Relaxed crystal structures

Zn2Mn3O8 (P4332), relaxed in r2SCAN+U:
{"group": "P4_332", "cell": {"a": 8.183}, "sites": [["Zn", "8c", 0.006, 0.006, 0.006], ["Mn", "12d", 0.125, 0.3765, 0.8735], ["O", "8c", 0.3852, 0.3852, 0.3852], ["O", "24e", 0.0974, 0.1371, 0.3942]]}

Gd2Mn2O7 (Fd-3m), relaxed in r2SCAN+U:
{"group": "Fd-3m", "origin": 2, "cell": {"a": 10.007}, "sites": [["Mn", "16c", 0, 0, 0], ["Gd", "16d", 0.5, 0.5, 0.5], ["O", "8b", 0.375, 0.375, 0.375], ["O", "48f", 0.3264, 0.125, 0.125]]}

Y2Mn2O7 (Fd-3m), relaxed in r2SCAN+U:
{"group": "Fd-3m", "origin": 2, "cell": {"a": 9.915}, "sites": [["Mn", "16c", 0, 0, 0], ["Y", "16d", 0.5, 0.5, 0.5], ["O", "8b", 0.375, 0.375, 0.375], ["O", "48f", 0.3282, 0.125, 0.125]]}

Gd2Mn2O7 (Cmc21), relaxed in r2SCAN+U:
{"group": "Cmc2_1", "cell": {"a": 3.791, "b": 24.682, "c": 5.303}, "sites": [["Gd", "4a", 0, 0.2954, 0.7], ["Gd", "4a", 0, 0.4413, 0.3247], ["Mn", "4a", 0, 0.8394, 0.2479], ["Mn", "4a", 0, 0.9455, 0.7891], ["O", "4a", 0, 0.3455, 0.2856], ["O", "4a", 0, 0.4549, 0.7793], ["O", "4a", 0, 0.0124, 0.979], ["O", "4a", 0, 0.8857, 0.5798], ["O", "4a", 0, 0.9089, 0.0901], ["O", "4a", 0, 0.7976, 0.9752], ["O", "4a", 0, 0.7805, 0.4568]]}

Gd2Mn2O7 (Imma), relaxed in r2SCAN+U:
{"group": "Imma", "cell": {"a": 7.048, "b": 9.925, "c": 7.14}, "sites": [["Gd", "4a", 0, 0, 0], ["Gd", "4d", 0.25, 0.25, 0.75], ["Mn", "4c", 0.25, 0.25, 0.25], ["Mn", "4b", 0, 0, 0.5], ["O", "4e", 0, 0.25, 0.1436], ["O", "8h", 0, 0.399, 0.7292], ["O", "16j", 0.2065, 0.3821, 0.4393]]}
